Relaxed crystal structures

RbCuCd(CN)4 (I-4m2), relaxed in r2SCAN:
{"group": "I-4m2", "cell": {"a": 4.995, "c": 19.99}, "sites": [["Rb", "2a", 0, 0, 0], ["Cu", "2c", 0, 0.5, 0.25], ["Cd", "2d", 0, 0.5, 0.75], ["C", "4f", 0, 0.5, 0.1586], ["N", "4f", 0, 0.5, 0.1005], ["C", "4f", 0, 0.5, 0.8526], ["N", "4f", 0, 0.5, 0.9103]]}

Ba2Cd(CN)6 (P-3m1), relaxed in r2SCAN:
{"group": "P-3m1", "cell": {"a": 5.003, "c": 13.317}, "sites": [["Cd", "1a", 0, 0, 0], ["Ba", "2d", "1/3", "2/3", 0.3146], ["C", "2c", 0, 0, 0.1643], ["N", "2c", 0, 0, 0.252], ["C", "2d", "1/3", "2/3", 0.0997], ["N", "2d", "1/3", "2/3", 0.012], ["C", "2d", "1/3", "2/3", 0.5419], ["N", "2d", "1/3", "2/3", 0.63]]}

Ba2Cd(CN)6 (C2), relaxed in r2SCAN:
{"group": "C2", "cell": {"a": 26.516, "b": 4.942, "c": 4.859, "beta": 91.31}, "sites": [["Ba", "4c", 0.163, 0, 0.2443], ["Cd", "2a", 0, 0.2457, 0], ["C", "4c", 0.0593, 0.0229, 0.7774], ["C", "4c", 0.0627, 0.4597, 0.2162], ["C", "4c", 0.2345, 0.5033, 0.2449], ["N", "4c", 0.0999, 0.9667, 0.7135], ["N", "4c", 0.1042, 0.5179, 0.269], ["N", "4c", 0.2215, 0.0145, 0.7473]]}

Sr2Cd(CN)6 (C2), relaxed in r2SCAN:
{"group": "C2", "cell": {"a": 25.481, "b": 4.407, "c": 5.236, "beta": 86}, "sites": [["Sr", "4c", 0.169, 0, 0.269], ["Cd", "2a", 0, 0.2484, 0], ["C", "4c", 0.0487, 0.0167, 0.6957], ["C", "4c", 0.0743, 0.4672, 0.1117], ["C", "4c", 0.2466, 0.5042, 0.2608], ["N", "4c", 0.0854, 0.9671, 0.5589], ["N", "4c", 0.1187, 0.5091, 0.1375], ["N", "4c", 0.2075, 0.0056, 0.7607]]}

BaSrCd(CN)6 (P1), relaxed in r2SCAN:
{"group": "P1", "cell": {"a": 5.187, "b": 4.938, "c": 12.3, "alpha": 101.42, "beta": 89.47, "gamma": 89.49}, "sites": [["Cd", "1a", 0, 0, 0], ["Sr", "1a", 0.3183, 0.8681, 0.3446], ["Ba", "1a", 0.8155, 0.6483, 0.652], ["C", "1a", 0.7153, 0.8009, 0.0915], ["C", "1a", 0.154, 0.2505, 0.1545], ["C", "1a", 0.8208, 0.1024, 0.4939], ["C", "1a", 0.3246, 0.3842, 0.4871], ["C", "1a", 0.2578, 0.7611, 0.8695], ["C", "1a", 0.8381, 0.1964, 0.8654], ["N", "1a", 0.5785, 0.7687, 0.1627], ["N", "1a", 0.2044, 0.3492, 0.2455], ["N", "1a", 0.8175, 0.9045, 0.4233], ["N", "1a", 0.3242, 0.6208, 0.5263], ["N", "1a", 0.3645, 0.6836, 0.7855], ["N", "1a", 0.8052, 0.2308, 0.7757]]}

SrCu2Cd(CN)6 (P1), relaxed in r2SCAN:
{"group": "P1", "cell": {"a": 7.366, "b": 4.107, "c": 11.274, "alpha": 104.28, "beta": 89.21, "gamma": 92.26}, "sites": [["Cd", "1a", 0, 0, 0], ["Sr", "1a", 0.4244, -0.0365, 0.6695], ["Cu", "1a", 0.5422, 0.4962, 0.2731], ["Cu", "1a", 0.8105, 0.6523, 0.3809], ["N", "1a", 0.203, 0.3165, 0.1201], ["N", "1a", 0.8397, 0.8078, 0.138], ["C", "1a", 0.332, 0.3891, 0.1802], ["C", "1a", 0.7544, 0.7097, 0.2108], ["C", "1a", 0.0125, 0.7781, 0.4793], ["C", "1a", 0.5725, 1.4229, 0.4352], ["N", "1a", 0.1397, 0.8538, 0.5411], ["N", "1a", 0.5368, 0.3632, 0.5296], ["N", "1a", 0.2846, 0.5268, 0.7946], ["N", "1a", 0.6908, 0.1805, 0.8156], ["C", "1a", 0.1863, 0.6628, 0.8706], ["C", "1a", 0.8003, 0.1532, 0.8849]]}

BaCu2Cd(CN)6 (P1), relaxed in r2SCAN:
{"group": "P1", "cell": {"a": 4.88, "b": 4.887, "c": 13.604, "alpha": 100.2, "beta": 89.96, "gamma": 91.07}, "sites": [["Cd", "1a", 0, 0, 0], ["Ba", "1a", 0.2424, 0.0878, 0.6776], ["Cu", "1a", 0.2811, 0.4518, 0.336], ["Cu", "1a", 0.7062, 0.8743, 0.3344], ["N", "1a", 0.2308, 0.2867, 0.1142], ["N", "1a", 0.7703, 0.8262, 0.1132], ["C", "1a", 0.2622, 0.3616, 0.1992], ["C", "1a", 0.7344, 0.8331, 0.1979], ["C", "1a", 0.2529, 0.4959, 0.4725], ["C", "1a", 0.724, 0.961, 0.4713], ["N", "1a", 0.2306, 0.521, 0.5588], ["N", "1a", 0.7393, 0.0189, 0.5579], ["N", "1a", 0.28, 0.6267, 0.7999], ["N", "1a", 0.7235, 0.1817, 0.7998], ["C", "1a", 0.2252, 0.7257, 0.8814], ["C", "1a", 0.7831, 0.1672, 0.8813]]}

Ba2Cd(CN)6 (C2), relaxed in r2SCAN:
{"group": "C2", "cell": {"a": 26.61, "b": 4.939, "c": 4.921, "beta": 92.64}, "sites": [["Ba", "4c", 0.1636, 0, 0.2355], ["Cd", "2a", 0, 0.2705, 0], ["N", "4c", 0.0521, 0.0072, 0.7786], ["C", "4c", 0.0662, 0.4579, 0.2005], ["C", "4c", 0.2366, 0.5053, 0.2434], ["C", "4c", 0.0905, 0.9825, 0.6768], ["N", "4c", 0.1078, 0.5152, 0.2519], ["N", "4c", 0.2195, 0.0078, 0.7426]]}

BaCu2Cd(CN)4 (P4/mmm), relaxed in r2SCAN:
{"group": "P4/mmm", "cell": {"a": 5.093, "c": 9.179}, "sites": [["Ba", "1a", 0, 0, 0], ["Cd", "1d", 0.5, 0.5, 0.5], ["Cu", "2e", 0, 0.5, 0.5], ["C", "4i", 0, 0.5, 0.2997], ["N", "4i", 0, 0.5, 0.1724]]}

SrCu2Cd(CN)4 (Pm), relaxed in r2SCAN:
{"group": "Pm", "cell": {"a": 5.126, "b": 4.626, "c": 8.952, "beta": 92.94}, "sites": [["Sr", "1a", 0, 0, 0], ["Cu", "1a", 0.4645, 0, 0.4694], ["Cu", "1b", 0.1919, 0.5, 0.4965], ["Cd", "1b", 0.6956, 0.5, 0.496], ["C", "1a", 0.4889, 0, 0.2647], ["C", "1a", 0.5483, 0, 0.6717], ["C", "1b", 0.0754, 0.5, 0.2972], ["C", "1b", 0.1269, 0.5, 0.6991], ["N", "1a", 0.5184, 0, 0.1361], ["N", "1a", 0.6331, 0, 0.7951], ["N", "1b", 0.0089, 0.5, 0.1701], ["N", "1b", 0.0893, 0.5, 0.8268]]}

BaCdAu2(CN)6 (P1), relaxed in r2SCAN:
{"group": "P1", "cell": {"a": 4.867, "b": 4.871, "c": 13.912, "alpha": 99.95, "beta": 89.92, "gamma": 91.1}, "sites": [["Cd", "1a", 0, 0, 0], ["Ba", "1a", 0.2489, 0.0954, 0.6845], ["Au", "1a", 0.2582, 0.431, 0.3395], ["Au", "1a", 0.7336, 0.9053, 0.3388], ["N", "1a", 0.2317, 0.2875, 0.1117], ["N", "1a", 0.7692, 0.8257, 0.1111], ["C", "1a", 0.2509, 0.3496, 0.1957], ["C", "1a", 0.7464, 0.8456, 0.1949], ["C", "1a", 0.2471, 0.4952, 0.4833], ["C", "1a", 0.7391, 0.982, 0.4826], ["N", "1a", 0.2379, 0.5321, 0.5681], ["N", "1a", 0.7442, 0.0278, 0.5675], ["N", "1a", 0.2855, 0.6348, 0.8042], ["N", "1a", 0.7309, 0.189, 0.8039], ["C", "1a", 0.2289, 0.7299, 0.884], ["C", "1a", 0.7867, 0.1719, 0.8838]]}

BaCdAu2(CN)6 (P1), relaxed in PBEsol:
{"group": "P1", "cell": {"a": 4.819, "b": 4.824, "c": 13.823, "alpha": 99.71, "beta": 89.64, "gamma": 91.15}, "sites": [["Cd", "1a", 0, 0, 0], ["Ba", "1a", 0.2432, 0.0894, 0.6853], ["Au", "1a", 0.259, 0.432, 0.3411], ["Au", "1a", 0.7276, 0.8982, 0.3406], ["N", "1a", 0.2263, 0.2823, 0.1126], ["N", "1a", 0.7714, 0.8278, 0.1123], ["C", "1a", 0.2495, 0.3487, 0.1972], ["C", "1a", 0.7442, 0.843, 0.1968], ["C", "1a", 0.2454, 0.4927, 0.4848], ["C", "1a", 0.7337, 0.9753, 0.4844], ["N", "1a", 0.2338, 0.5268, 0.5706], ["N", "1a", 0.7397, 0.0234, 0.5703], ["N", "1a", 0.277, 0.6236, 0.8043], ["N", "1a", 0.72, 0.1805, 0.8042], ["C", "1a", 0.2223, 0.726, 0.8847], ["C", "1a", 0.7825, 0.1656, 0.8847]]}

BaCdAu2(CN)6 (P1), relaxed in r2SCAN:
{"group": "P1", "cell": {"a": 5.974, "b": 4.676, "c": 13.379, "alpha": 108.17, "beta": 79.24, "gamma": 96.4}, "sites": [["Cd", "1a", 0, 0, 0], ["Ba", "1a", 0.5418, 0.0529, 0.6744], ["Au", "1a", 0.1654, 0.6883, 0.3578], ["Au", "1a", 0.6671, 0.604, 0.328], ["N", "1a", 0.2019, 0.3209, 0.116], ["N", "1a", 0.7949, 0.828, 0.1256], ["C", "1a", 0.2006, 0.4634, 0.2041], ["C", "1a", 0.7386, 0.749, 0.2008], ["C", "1a", 0.106, 0.8917, 0.5129], ["C", "1a", 0.6162, 0.4645, 0.4554], ["N", "1a", 0.0618, -0.0047, 0.605], ["N", "1a", 0.595, 0.4069, 0.5354], ["N", "1a", 0.3541, 0.615, 0.7863], ["N", "1a", 0.7134, 0.2635, 0.8595], ["C", "1a", 0.2388, 0.7242, 0.8666], ["C", "1a", 0.8024, 0.1969, 0.9183]]}

BaCdAu2(CN)6 (Imm2), relaxed in r2SCAN:
{"group": "Imm2", "cell": {"a": 10.361, "b": 18.881, "c": 3.943}, "sites": [["Cd", "2a", 0, 0, 0], ["Ba", "2b", 0, 0.5, 0.6197], ["C", "4c", 0.1928, 0, 0.7647], ["N", "4c", 0.2918, 0, 0.6269], ["N", "4d", 0, 0.0961, 0.3402], ["C", "4d", 0, 0.1499, 0.482], ["Au", "4d", 0, 0.2405, 0.7305], ["C", "4d", 0, 0.3314, 0.9754], ["N", "4d", 0, 0.386, 0.1129]]}
